Relaxed surfaces of ScTi2Si6 (Cmcm)

Miller indices refer to the conventional cell with roughly a = 10.8 Å, b = 13.8 Å, c = 3.6 Å. A slab's termination, or an adsorbate's site, needn't be the most stable one. Unless it was free, the lattice is the bulk crystal's, which may come from another functional.

A (010) slab (4 Sc, 24 Si and 8 Ti atoms), relaxed in r2SCAN:
36
Lattice="3.5873 0 0 0 10.8203 0 0 0 27.2177" pbc="T T F"
Si 2.69 3.458 7.662
Si 2.69 7.362 7.662
Si 2.69 0 7.783
Sc 0.897 5.41 7.93
Ti 0.897 1.752 8.183
Ti 0.897 9.068 8.183
Si 0.897 3.614 10.117
Si 2.69 5.41 10.101
Si 0.897 7.207 10.117
Si 0.897 0 10.166
Si 2.69 1.826 10.152
Si 2.69 8.994 10.152
Ti 2.69 3.673 12.155
Ti 2.69 7.147 12.155
Sc 2.69 0 12.253
Si 0.897 1.948 12.834
Si 0.897 5.41 12.818
Si 0.897 8.873 12.834
Si 2.69 1.948 14.384
Si 2.69 5.41 14.4
Si 2.69 8.873 14.384
Sc 0.897 0 14.964
Ti 0.897 3.673 15.062
Ti 0.897 7.147 15.062
Si 2.69 0 17.052
Si 0.897 1.826 17.066
Si 2.69 3.614 17.101
Si 0.897 5.41 17.117
Si 2.69 7.207 17.101
Si 0.897 8.994 17.066
Ti 2.69 1.752 19.034
Ti 2.69 9.068 19.034
Sc 2.69 5.41 19.287
Si 0.897 0 19.434
Si 0.897 3.458 19.556
Si 0.897 7.362 19.556

A (010) slab with Cl added as an adsorbate (1 Cl, 8 Sc, 48 Si and 16 Ti atoms), relaxed in r2SCAN with the first 48 atoms held:
73
Lattice="7.1746 0 0 0 10.8203 0 0 0 27.2177" pbc="T T F"
Si 2.69 3.458 6.412
Si 6.278 3.458 6.412
Si 2.69 7.362 6.412
Si 6.278 7.362 6.412
Si 2.69 0 6.533
Si 6.278 0 6.533
Sc 0.897 5.41 6.68
Sc 4.484 5.41 6.68
Ti 0.897 1.752 6.933
Ti 4.484 1.752 6.933
Ti 0.897 9.068 6.933
Ti 4.484 9.068 6.933
Si 0.897 0 8.916
Si 4.484 0 8.916
Si 2.69 1.826 8.902
Si 6.278 1.826 8.902
Si 0.897 3.614 8.867
Si 4.484 3.614 8.867
Si 2.69 5.41 8.851
Si 6.278 5.41 8.851
Si 0.897 7.207 8.867
Si 4.484 7.207 8.867
Si 2.69 8.994 8.902
Si 6.278 8.994 8.902
Ti 2.69 3.673 10.905
Ti 6.278 3.673 10.905
Ti 2.69 7.147 10.905
Ti 6.278 7.147 10.905
Sc 2.69 0 11.003
Sc 6.278 0 11.003
Si 0.897 1.948 11.584
Si 4.484 1.948 11.584
Si 0.897 5.41 11.568
Si 4.484 5.41 11.568
Si 0.897 8.873 11.584
Si 4.484 8.873 11.584
Si 2.69 1.948 13.134
Si 6.278 1.948 13.134
Si 2.69 8.873 13.134
Si 6.278 8.873 13.134
Si 2.69 5.41 13.15
Si 6.278 5.41 13.15
Sc 0.897 0 13.714
Sc 4.484 0 13.714
Ti 0.897 3.673 13.812
Ti 4.484 3.673 13.812
Ti 0.897 7.147 13.812
Ti 4.484 7.147 13.812
Si 2.69 0 15.821
Si 6.278 0 15.821
Si 0.897 1.823 15.831
Si 4.484 1.827 15.817
Si 0.897 8.998 15.831
Si 4.484 8.994 15.817
Si 2.692 3.61 15.86
Si 6.276 3.61 15.86
Si 0.897 5.41 15.867
Si 4.484 5.41 15.868
Si 2.692 7.21 15.86
Si 6.276 7.21 15.86
Ti 2.69 1.742 17.791
Ti 6.279 1.742 17.791
Ti 2.69 9.079 17.791
Ti 6.279 9.079 17.791
Sc 2.692 5.41 18.038
Sc 6.276 5.41 18.038
Si 4.484 0 18.137
Si 0.897 3.441 18.271
Si 4.484 3.449 18.298
Si 0.897 7.379 18.271
Si 4.484 7.371 18.298
Si 0.897 0 18.725
Cl 0.897 0 20.847

A (010) slab with Cl added as an adsorbate (1 Cl, 8 Sc, 48 Si and 16 Ti atoms), relaxed in r2SCAN with the first 48 atoms held:
73
Lattice="7.1746 0 0 0 10.8203 0 0 0 27.2177" pbc="T T F"
Si 2.69 3.458 6.412
Si 6.278 3.458 6.412
Si 2.69 7.362 6.412
Si 6.278 7.362 6.412
Si 2.69 0 6.533
Si 6.278 0 6.533
Sc 0.897 5.41 6.68
Sc 4.484 5.41 6.68
Ti 0.897 1.752 6.933
Ti 4.484 1.752 6.933
Ti 0.897 9.068 6.933
Ti 4.484 9.068 6.933
Si 0.897 0 8.916
Si 4.484 0 8.916
Si 2.69 1.826 8.902
Si 6.278 1.826 8.902
Si 0.897 3.614 8.867
Si 4.484 3.614 8.867
Si 2.69 5.41 8.851
Si 6.278 5.41 8.851
Si 0.897 7.207 8.867
Si 4.484 7.207 8.867
Si 2.69 8.994 8.902
Si 6.278 8.994 8.902
Ti 2.69 3.673 10.905
Ti 6.278 3.673 10.905
Ti 2.69 7.147 10.905
Ti 6.278 7.147 10.905
Sc 2.69 0 11.003
Sc 6.278 0 11.003
Si 0.897 1.948 11.584
Si 4.484 1.948 11.584
Si 0.897 5.41 11.568
Si 4.484 5.41 11.568
Si 0.897 8.873 11.584
Si 4.484 8.873 11.584
Si 2.69 1.948 13.134
Si 6.278 1.948 13.134
Si 2.69 8.873 13.134
Si 6.278 8.873 13.134
Si 2.69 5.41 13.15
Si 6.278 5.41 13.15
Sc 0.897 0 13.714
Sc 4.484 0 13.714
Ti 0.897 3.673 13.812
Ti 4.484 3.673 13.812
Ti 0.897 7.147 13.812
Ti 4.484 7.147 13.812
Si 2.694 0 15.801
Si 6.275 0 15.801
Si 0.897 1.836 15.825
Si 4.484 1.825 15.801
Si 2.707 3.618 15.847
Si 6.261 3.618 15.847
Si 2.688 7.204 15.848
Si 6.281 7.204 15.848
Si 0.897 8.999 15.801
Si 4.484 8.993 15.812
Si 0.897 5.406 15.889
Si 4.484 5.412 15.889
Ti 2.718 1.725 17.779
Ti 6.251 1.725 17.779
Ti 2.71 9.072 17.781
Ti 6.259 9.072 17.781
Sc 2.678 5.391 18.079
Sc 6.29 5.391 18.079
Si 0.897 7.391 18.098
Si 0.897 10.815 18.169
Si 4.484 10.807 18.215
Si 4.484 7.335 18.348
Si 0.897 3.352 18.376
Si 4.484 3.431 18.379
Cl 0.897 4.845 20.208

A (010) slab with Cl added as an adsorbate (1 Cl, 8 Sc, 48 Si and 16 Ti atoms), relaxed in r2SCAN with the first 48 atoms held:
73
Lattice="7.1746 0 0 0 10.8203 0 0 0 27.2177" pbc="T T F"
Si 2.69 3.458 6.412
Si 6.278 3.458 6.412
Si 2.69 7.362 6.412
Si 6.278 7.362 6.412
Si 2.69 0 6.533
Si 6.278 0 6.533
Sc 0.897 5.41 6.68
Sc 4.484 5.41 6.68
Ti 0.897 1.752 6.933
Ti 4.484 1.752 6.933
Ti 0.897 9.068 6.933
Ti 4.484 9.068 6.933
Si 0.897 0 8.916
Si 4.484 0 8.916
Si 2.69 1.826 8.902
Si 6.278 1.826 8.902
Si 0.897 3.614 8.867
Si 4.484 3.614 8.867
Si 2.69 5.41 8.851
Si 6.278 5.41 8.851
Si 0.897 7.207 8.867
Si 4.484 7.207 8.867
Si 2.69 8.994 8.902
Si 6.278 8.994 8.902
Ti 2.69 3.673 10.905
Ti 6.278 3.673 10.905
Ti 2.69 7.147 10.905
Ti 6.278 7.147 10.905
Sc 2.69 0 11.003
Sc 6.278 0 11.003
Si 0.897 1.948 11.584
Si 4.484 1.948 11.584
Si 0.897 5.41 11.568
Si 4.484 5.41 11.568
Si 0.897 8.873 11.584
Si 4.484 8.873 11.584
Si 2.69 1.948 13.134
Si 6.278 1.948 13.134
Si 2.69 8.873 13.134
Si 6.278 8.873 13.134
Si 2.69 5.41 13.15
Si 6.278 5.41 13.15
Sc 0.897 0 13.714
Sc 4.484 0 13.714
Ti 0.897 3.673 13.812
Ti 4.484 3.673 13.812
Ti 0.897 7.147 13.812
Ti 4.484 7.147 13.812
Si 2.693 0 15.803
Si 6.276 0 15.803
Si 0.897 1.83 15.806
Si 4.484 1.82 15.805
Si 2.704 3.617 15.839
Si 6.265 3.617 15.839
Si 2.704 7.203 15.839
Si 6.265 7.203 15.839
Si 0.897 8.99 15.806
Si 4.484 9.001 15.805
Si 0.897 5.41 15.889
Si 4.484 5.41 15.906
Ti 2.718 1.732 17.78
Ti 6.25 1.732 17.78
Ti 2.718 9.088 17.78
Ti 6.25 9.088 17.78
Si 0.897 3.387 18.061
Sc 2.668 5.41 18.101
Sc 6.3 5.41 18.101
Si 0.897 7.433 18.061
Si 0.897 0 18.212
Si 4.484 0 18.191
Si 4.484 3.457 18.39
Si 4.484 7.363 18.39
Cl 0.897 5.41 20.15

A (010) slab with OH added as an adsorbate (1 H, 1 O, 8 Sc, 48 Si and 16 Ti atoms), relaxed in r2SCAN with the first 48 atoms held:
74
Lattice="7.1746 0 0 0 10.8203 0 0 0 27.2177" pbc="T T F"
Si 2.69 3.458 6.412
Si 6.278 3.458 6.412
Si 2.69 7.362 6.412
Si 6.278 7.362 6.412
Si 2.69 0 6.533
Si 6.278 0 6.533
Sc 0.897 5.41 6.68
Sc 4.484 5.41 6.68
Ti 0.897 1.752 6.933
Ti 4.484 1.752 6.933
Ti 0.897 9.068 6.933
Ti 4.484 9.068 6.933
Si 0.897 0 8.916
Si 4.484 0 8.916
Si 2.69 1.826 8.902
Si 6.278 1.826 8.902
Si 0.897 3.614 8.867
Si 4.484 3.614 8.867
Si 2.69 5.41 8.851
Si 6.278 5.41 8.851
Si 0.897 7.207 8.867
Si 4.484 7.207 8.867
Si 2.69 8.994 8.902
Si 6.278 8.994 8.902
Ti 2.69 3.673 10.905
Ti 6.278 3.673 10.905
Ti 2.69 7.147 10.905
Ti 6.278 7.147 10.905
Sc 2.69 0 11.003
Sc 6.278 0 11.003
Si 0.897 1.948 11.584
Si 4.484 1.948 11.584
Si 0.897 5.41 11.568
Si 4.484 5.41 11.568
Si 0.897 8.873 11.584
Si 4.484 8.873 11.584
Si 2.69 1.948 13.134
Si 6.278 1.948 13.134
Si 2.69 8.873 13.134
Si 6.278 8.873 13.134
Si 2.69 5.41 13.15
Si 6.278 5.41 13.15
Sc 0.897 0 13.714
Sc 4.484 0 13.714
Ti 0.897 3.673 13.812
Ti 4.484 3.673 13.812
Ti 0.897 7.147 13.812
Ti 4.484 7.147 13.812
Si 0.897 1.825 15.819
Si 4.485 1.826 15.817
Si 0.897 8.99 15.841
Si 4.484 8.993 15.817
Si 2.692 10.815 15.81
Si 6.276 10.814 15.811
Si 2.694 3.618 15.861
Si 6.274 3.618 15.863
Si 0.896 5.416 15.872
Si 4.484 5.407 15.872
Si 2.689 7.208 15.87
Si 6.279 7.208 15.873
Ti 2.691 1.753 17.787
Ti 6.277 1.752 17.788
Ti 2.693 9.069 17.793
Ti 6.275 9.069 17.793
Sc 2.666 5.434 18.044
Sc 6.302 5.434 18.047
Si 0.897 10.795 18.162
Si 4.484 10.813 18.183
Si 0.897 3.461 18.295
Si 4.485 3.48 18.282
Si 4.484 7.359 18.265
Si 0.898 7.436 18.953
O 0.913 7.519 20.63
H 0.842 8.384 21.044

A (010) slab with OH added as an adsorbate (1 H, 1 O, 8 Sc, 48 Si and 16 Ti atoms), relaxed in r2SCAN with the first 48 atoms held:
74
Lattice="7.1746 0 0 0 10.8203 0 0 0 27.2177" pbc="T T F"
Si 2.69 3.458 6.412
Si 6.278 3.458 6.412
Si 2.69 7.362 6.412
Si 6.278 7.362 6.412
Si 2.69 0 6.533
Si 6.278 0 6.533
Sc 0.897 5.41 6.68
Sc 4.484 5.41 6.68
Ti 0.897 1.752 6.933
Ti 4.484 1.752 6.933
Ti 0.897 9.068 6.933
Ti 4.484 9.068 6.933
Si 0.897 0 8.916
Si 4.484 0 8.916
Si 2.69 1.826 8.902
Si 6.278 1.826 8.902
Si 0.897 3.614 8.867
Si 4.484 3.614 8.867
Si 2.69 5.41 8.851
Si 6.278 5.41 8.851
Si 0.897 7.207 8.867
Si 4.484 7.207 8.867
Si 2.69 8.994 8.902
Si 6.278 8.994 8.902
Ti 2.69 3.673 10.905
Ti 6.278 3.673 10.905
Ti 2.69 7.147 10.905
Ti 6.278 7.147 10.905
Sc 2.69 0 11.003
Sc 6.278 0 11.003
Si 0.897 1.948 11.584
Si 4.484 1.948 11.584
Si 0.897 5.41 11.568
Si 4.484 5.41 11.568
Si 0.897 8.873 11.584
Si 4.484 8.873 11.584
Si 2.69 1.948 13.134
Si 6.278 1.948 13.134
Si 2.69 8.873 13.134
Si 6.278 8.873 13.134
Si 2.69 5.41 13.15
Si 6.278 5.41 13.15
Sc 0.897 0 13.714
Sc 4.484 0 13.714
Ti 0.897 3.673 13.812
Ti 4.484 3.673 13.812
Ti 0.897 7.147 13.812
Ti 4.484 7.147 13.812
Si 2.692 0.003 15.817
Si 0.904 1.822 15.835
Si 4.491 1.824 15.826
Si 0.892 8.993 15.817
Si 4.478 8.994 15.812
Si 6.282 10.819 15.802
Si 2.696 3.609 15.876
Si 6.288 3.612 15.867
Si 0.897 5.408 15.872
Si 4.491 5.404 15.871
Si 2.694 7.209 15.858
Si 6.274 7.202 15.858
Ti 2.675 1.753 17.838
Ti 6.255 1.764 17.776
Ti 2.68 9.068 17.784
Ti 6.251 9.069 17.782
Sc 2.66 5.436 18.015
Sc 6.307 5.406 18.063
Si 0.856 0.008 18.15
Si 4.457 0.014 18.195
Si 4.472 3.504 18.205
Si 0.877 7.39 18.32
Si 4.479 7.356 18.311
Si 0.91 3.356 18.761
O 1.784 2.45 19.973
H 2.444 2.959 20.46

A (010) slab with OH added as an adsorbate (1 H, 1 O, 8 Sc, 48 Si and 16 Ti atoms), relaxed in r2SCAN with the first 48 atoms held:
74
Lattice="7.1746 0 0 0 10.8203 0 0 0 27.2177" pbc="T T F"
Si 2.69 3.458 6.412
Si 6.278 3.458 6.412
Si 2.69 7.362 6.412
Si 6.278 7.362 6.412
Si 2.69 0 6.533
Si 6.278 0 6.533
Sc 0.897 5.41 6.68
Sc 4.484 5.41 6.68
Ti 0.897 1.752 6.933
Ti 4.484 1.752 6.933
Ti 0.897 9.068 6.933
Ti 4.484 9.068 6.933
Si 0.897 0 8.916
Si 4.484 0 8.916
Si 2.69 1.826 8.902
Si 6.278 1.826 8.902
Si 0.897 3.614 8.867
Si 4.484 3.614 8.867
Si 2.69 5.41 8.851
Si 6.278 5.41 8.851
Si 0.897 7.207 8.867
Si 4.484 7.207 8.867
Si 2.69 8.994 8.902
Si 6.278 8.994 8.902
Ti 2.69 3.673 10.905
Ti 6.278 3.673 10.905
Ti 2.69 7.147 10.905
Ti 6.278 7.147 10.905
Sc 2.69 0 11.003
Sc 6.278 0 11.003
Si 0.897 1.948 11.584
Si 4.484 1.948 11.584
Si 0.897 5.41 11.568
Si 4.484 5.41 11.568
Si 0.897 8.873 11.584
Si 4.484 8.873 11.584
Si 2.69 1.948 13.134
Si 6.278 1.948 13.134
Si 2.69 8.873 13.134
Si 6.278 8.873 13.134
Si 2.69 5.41 13.15
Si 6.278 5.41 13.15
Sc 0.897 0 13.714
Sc 4.484 0 13.714
Ti 0.897 3.673 13.812
Ti 4.484 3.673 13.812
Ti 0.897 7.147 13.812
Ti 4.484 7.147 13.812
Si 0.893 1.821 15.811
Si 4.482 1.826 15.814
Si 0.898 8.99 15.834
Si 4.492 8.99 15.813
Si 2.695 10.819 15.803
Si 6.276 10.813 15.806
Si 2.686 3.609 15.864
Si 6.284 3.617 15.854
Si 0.9 5.405 15.877
Si 4.477 5.403 15.878
Si 2.695 7.199 15.872
Si 6.277 7.207 15.859
Ti 2.691 1.763 17.783
Ti 6.268 1.765 17.78
Ti 2.696 9.105 17.767
Ti 6.282 9.08 17.812
Sc 6.263 5.437 18.01
Sc 2.678 5.416 18.108
Si 0.892 0.007 18.152
Si 4.495 0.009 18.198
Si 0.88 3.474 18.28
Si 4.472 3.48 18.309
Si 4.474 7.394 18.282
Si 0.974 7.377 18.687
O 1.638 6.561 20.078
H 2.276 7.077 20.587

A (010) slab (8 Sc, 48 Si and 16 Ti atoms), relaxed in r2SCAN with the first 48 atoms held:
72
Lattice="7.1746 0 0 0 10.8203 0 0 0 27.2177" pbc="T T F"
Si 2.69 3.458 6.412
Si 6.278 3.458 6.412
Si 2.69 7.362 6.412
Si 6.278 7.362 6.412
Si 2.69 0 6.533
Si 6.278 0 6.533
Sc 0.897 5.41 6.68
Sc 4.484 5.41 6.68
Ti 0.897 1.752 6.933
Ti 4.484 1.752 6.933
Ti 0.897 9.068 6.933
Ti 4.484 9.068 6.933
Si 0.897 0 8.916
Si 4.484 0 8.916
Si 2.69 1.826 8.902
Si 6.278 1.826 8.902
Si 0.897 3.614 8.867
Si 4.484 3.614 8.867
Si 2.69 5.41 8.851
Si 6.278 5.41 8.851
Si 0.897 7.207 8.867
Si 4.484 7.207 8.867
Si 2.69 8.994 8.902
Si 6.278 8.994 8.902
Ti 2.69 3.673 10.905
Ti 6.278 3.673 10.905
Ti 2.69 7.147 10.905
Ti 6.278 7.147 10.905
Sc 2.69 0 11.003
Sc 6.278 0 11.003
Si 0.897 1.948 11.584
Si 4.484 1.948 11.584
Si 0.897 5.41 11.568
Si 4.484 5.41 11.568
Si 0.897 8.873 11.584
Si 4.484 8.873 11.584
Si 2.69 1.948 13.134
Si 6.278 1.948 13.134
Si 2.69 8.873 13.134
Si 6.278 8.873 13.134
Si 2.69 5.41 13.15
Si 6.278 5.41 13.15
Sc 0.897 0 13.714
Sc 4.484 0 13.714
Ti 0.897 3.673 13.812
Ti 4.484 3.673 13.812
Ti 0.897 7.147 13.812
Ti 4.484 7.147 13.812
Si 2.691 0.004 15.804
Si 6.278 0.004 15.804
Si 0.897 1.826 15.814
Si 4.484 1.827 15.814
Si 0.897 8.999 15.815
Si 4.484 8.999 15.816
Si 2.69 3.618 15.855
Si 6.278 3.618 15.855
Si 0.897 5.413 15.867
Si 4.484 5.411 15.866
Si 2.691 7.21 15.856
Si 6.278 7.21 15.856
Ti 2.691 1.757 17.788
Ti 6.277 1.757 17.788
Ti 2.691 9.074 17.789
Ti 6.277 9.074 17.789
Sc 2.691 5.415 18.041
Sc 6.277 5.415 18.041
Si 0.897 0.006 18.185
Si 4.484 0.006 18.185
Si 0.897 3.46 18.311
Si 4.484 3.459 18.31
Si 0.897 7.371 18.313
Si 4.484 7.371 18.315

A (010) slab (8 Sc, 48 Si and 16 Ti atoms), relaxed in HSE06+D4 with the first 48 atoms held:
72
Lattice="7.1746 0 0 0 10.8203 0 0 0 27.2177" pbc="T T F"
Si 2.69 3.458 6.412
Si 6.278 3.458 6.412
Si 2.69 7.362 6.412
Si 6.278 7.362 6.412
Si 2.69 0 6.533
Si 6.278 0 6.533
Sc 0.897 5.41 6.68
Sc 4.484 5.41 6.68
Ti 0.897 1.752 6.933
Ti 4.484 1.752 6.933
Ti 0.897 9.068 6.933
Ti 4.484 9.068 6.933
Si 0.897 0 8.916
Si 4.484 0 8.916
Si 2.69 1.826 8.902
Si 6.278 1.826 8.902
Si 0.897 3.614 8.867
Si 4.484 3.614 8.867
Si 2.69 5.41 8.851
Si 6.278 5.41 8.851
Si 0.897 7.207 8.867
Si 4.484 7.207 8.867
Si 2.69 8.994 8.902
Si 6.278 8.994 8.902
Ti 2.69 3.673 10.905
Ti 6.278 3.673 10.905
Ti 2.69 7.147 10.905
Ti 6.278 7.147 10.905
Sc 2.69 0 11.003
Sc 6.278 0 11.003
Si 0.897 1.948 11.584
Si 4.484 1.948 11.584
Si 0.897 5.41 11.568
Si 4.484 5.41 11.568
Si 0.897 8.873 11.584
Si 4.484 8.873 11.584
Si 2.69 1.948 13.134
Si 6.278 1.948 13.134
Si 2.69 8.873 13.134
Si 6.278 8.873 13.134
Si 2.69 5.41 13.15
Si 6.278 5.41 13.15
Sc 0.897 0 13.714
Sc 4.484 0 13.714
Ti 0.897 3.673 13.812
Ti 4.484 3.673 13.812
Ti 0.897 7.147 13.812
Ti 4.484 7.147 13.812
Si 2.69 0 15.743
Si 6.278 0 15.743
Si 0.897 1.829 15.764
Si 4.484 1.829 15.764
Si 2.69 3.615 15.806
Si 6.278 3.615 15.806
Si 0.897 5.41 15.827
Si 4.484 5.41 15.827
Si 2.69 7.205 15.806
Si 6.278 7.205 15.806
Si 0.897 8.991 15.764
Si 4.484 8.991 15.764
Ti 2.69 1.749 17.719
Ti 6.278 1.749 17.719
Ti 2.69 9.072 17.719
Ti 6.278 9.072 17.719
Sc 2.69 5.41 17.979
Sc 6.278 5.41 17.979
Si 0.897 0 18.099
Si 4.484 0 18.099
Si 0.897 3.457 18.205
Si 4.484 3.457 18.205
Si 0.897 7.364 18.205
Si 4.484 7.364 18.205

A (010) slab with Cl added as an adsorbate (1 Cl, 8 Sc, 48 Si and 16 Ti atoms), relaxed in HSE06+D4 with the first 48 atoms held:
73
Lattice="7.1746 0 0 0 10.8203 0 0 0 27.2177" pbc="T T F"
Si 2.69 3.458 6.412
Si 6.278 3.458 6.412
Si 2.69 7.362 6.412
Si 6.278 7.362 6.412
Si 2.69 0 6.533
Si 6.278 0 6.533
Sc 0.897 5.41 6.68
Sc 4.484 5.41 6.68
Ti 0.897 1.752 6.933
Ti 4.484 1.752 6.933
Ti 0.897 9.068 6.933
Ti 4.484 9.068 6.933
Si 0.897 0 8.916
Si 4.484 0 8.916
Si 2.69 1.826 8.902
Si 6.278 1.826 8.902
Si 0.897 3.614 8.867
Si 4.484 3.614 8.867
Si 2.69 5.41 8.851
Si 6.278 5.41 8.851
Si 0.897 7.207 8.867
Si 4.484 7.207 8.867
Si 2.69 8.994 8.902
Si 6.278 8.994 8.902
Ti 2.69 3.673 10.905
Ti 6.278 3.673 10.905
Ti 2.69 7.147 10.905
Ti 6.278 7.147 10.905
Sc 2.69 0 11.003
Sc 6.278 0 11.003
Si 0.897 1.948 11.584
Si 4.484 1.948 11.584
Si 0.897 5.41 11.568
Si 4.484 5.41 11.568
Si 0.897 8.873 11.584
Si 4.484 8.873 11.584
Si 2.69 1.948 13.134
Si 6.278 1.948 13.134
Si 2.69 8.873 13.134
Si 6.278 8.873 13.134
Si 2.69 5.41 13.15
Si 6.278 5.41 13.15
Sc 0.897 0 13.714
Sc 4.484 0 13.714
Ti 0.897 3.673 13.812
Ti 4.484 3.673 13.812
Ti 0.897 7.147 13.812
Ti 4.484 7.147 13.812
Si 2.689 0 15.761
Si 6.279 0 15.761
Si 0.897 1.822 15.783
Si 4.484 1.829 15.764
Si 2.692 3.611 15.808
Si 6.276 3.611 15.808
Si 0.897 5.41 15.828
Si 4.484 5.41 15.831
Si 2.692 7.209 15.808
Si 6.276 7.209 15.808
Si 0.897 8.998 15.783
Si 4.484 8.991 15.764
Ti 2.693 1.745 17.722
Ti 6.275 1.745 17.722
Ti 2.693 9.075 17.722
Ti 6.275 9.075 17.722
Si 4.484 0 18.027
Sc 2.69 5.41 17.974
Sc 6.278 5.41 17.974
Si 0.897 3.442 18.167
Si 4.484 3.453 18.203
Si 0.897 7.379 18.167
Si 4.484 7.368 18.203
Si 0.897 0 18.578
Cl 0.897 0 20.701

A (010) slab with Cl added as an adsorbate (1 Cl, 8 Sc, 48 Si and 16 Ti atoms), relaxed in HSE06+D4 with the first 48 atoms held:
73
Lattice="7.1746 0 0 0 10.8203 0 0 0 27.2177" pbc="T T F"
Si 2.69 3.458 6.412
Si 6.278 3.458 6.412
Si 2.69 7.362 6.412
Si 6.278 7.362 6.412
Si 2.69 0 6.533
Si 6.278 0 6.533
Sc 0.897 5.41 6.68
Sc 4.484 5.41 6.68
Ti 0.897 1.752 6.933
Ti 4.484 1.752 6.933
Ti 0.897 9.068 6.933
Ti 4.484 9.068 6.933
Si 0.897 0 8.916
Si 4.484 0 8.916
Si 2.69 1.826 8.902
Si 6.278 1.826 8.902
Si 0.897 3.614 8.867
Si 4.484 3.614 8.867
Si 2.69 5.41 8.851
Si 6.278 5.41 8.851
Si 0.897 7.207 8.867
Si 4.484 7.207 8.867
Si 2.69 8.994 8.902
Si 6.278 8.994 8.902
Ti 2.69 3.673 10.905
Ti 6.278 3.673 10.905
Ti 2.69 7.147 10.905
Ti 6.278 7.147 10.905
Sc 2.69 0 11.003
Sc 6.278 0 11.003
Si 0.897 1.948 11.584
Si 4.484 1.948 11.584
Si 0.897 5.41 11.568
Si 4.484 5.41 11.568
Si 0.897 8.873 11.584
Si 4.484 8.873 11.584
Si 2.69 1.948 13.134
Si 6.278 1.948 13.134
Si 2.69 8.873 13.134
Si 6.278 8.873 13.134
Si 2.69 5.41 13.15
Si 6.278 5.41 13.15
Sc 0.897 0 13.714
Sc 4.484 0 13.714
Ti 0.897 3.673 13.812
Ti 4.484 3.673 13.812
Ti 0.897 7.147 13.812
Ti 4.484 7.147 13.812
Si 2.695 0 15.757
Si 6.274 0 15.757
Si 0.897 1.833 15.76
Si 4.484 1.826 15.758
Si 2.703 3.621 15.784
Si 6.265 3.621 15.784
Si 0.897 5.41 15.849
Si 4.484 5.41 15.839
Si 2.703 7.199 15.784
Si 6.265 7.199 15.784
Si 0.897 8.987 15.76
Si 4.484 8.995 15.758
Ti 2.715 1.728 17.719
Ti 6.252 1.728 17.719
Ti 2.715 9.093 17.719
Ti 6.252 9.093 17.719
Si 0.897 3.38 17.988
Sc 2.675 5.41 18.012
Sc 6.294 5.41 18.012
Si 0.897 7.441 17.988
Si 0.897 0 18.137
Si 4.484 0 18.087
Si 4.484 3.461 18.257
Si 4.484 7.359 18.257
Cl 0.897 5.41 20.007

A (010) slab with OH added as an adsorbate (1 H, 1 O, 8 Sc, 48 Si and 16 Ti atoms), relaxed in HSE06+D4 with the first 48 atoms held:
74
Lattice="7.1746 0 0 0 10.8203 0 0 0 27.2177" pbc="T T F"
Si 2.69 3.458 6.412
Si 6.278 3.458 6.412
Si 2.69 7.362 6.412
Si 6.278 7.362 6.412
Si 2.69 0 6.533
Si 6.278 0 6.533
Sc 0.897 5.41 6.68
Sc 4.484 5.41 6.68
Ti 0.897 1.752 6.933
Ti 4.484 1.752 6.933
Ti 0.897 9.068 6.933
Ti 4.484 9.068 6.933
Si 0.897 0 8.916
Si 4.484 0 8.916
Si 2.69 1.826 8.902
Si 6.278 1.826 8.902
Si 0.897 3.614 8.867
Si 4.484 3.614 8.867
Si 2.69 5.41 8.851
Si 6.278 5.41 8.851
Si 0.897 7.207 8.867
Si 4.484 7.207 8.867
Si 2.69 8.994 8.902
Si 6.278 8.994 8.902
Ti 2.69 3.673 10.905
Ti 6.278 3.673 10.905
Ti 2.69 7.147 10.905
Ti 6.278 7.147 10.905
Sc 2.69 0 11.003
Sc 6.278 0 11.003
Si 0.897 1.948 11.584
Si 4.484 1.948 11.584
Si 0.897 5.41 11.568
Si 4.484 5.41 11.568
Si 0.897 8.873 11.584
Si 4.484 8.873 11.584
Si 2.69 1.948 13.134
Si 6.278 1.948 13.134
Si 2.69 8.873 13.134
Si 6.278 8.873 13.134
Si 2.69 5.41 13.15
Si 6.278 5.41 13.15
Sc 0.897 0 13.714
Sc 4.484 0 13.714
Ti 0.897 3.673 13.812
Ti 4.484 3.673 13.812
Ti 0.897 7.147 13.812
Ti 4.484 7.147 13.812
Si 2.695 10.815 15.748
Si 6.274 10.815 15.748
Si 0.897 1.83 15.763
Si 4.484 1.832 15.764
Si 2.694 3.619 15.809
Si 6.275 3.619 15.809
Si 0.897 5.418 15.834
Si 4.484 5.408 15.829
Si 2.688 7.206 15.825
Si 6.281 7.205 15.825
Si 0.897 8.984 15.792
Si 4.485 8.99 15.762
Ti 2.694 1.759 17.717
Ti 6.274 1.759 17.717
Ti 2.7 9.079 17.728
Ti 6.27 9.077 17.728
Sc 2.665 5.435 17.981
Sc 6.303 5.433 17.98
Si 4.485 -0.001 18.094
Si 0.897 10.795 18.067
Si 0.897 3.458 18.188
Si 4.484 3.479 18.2
Si 4.485 7.363 18.173
Si 0.895 7.443 18.841
O 0.904 7.506 20.516
H 0.844 8.363 20.939
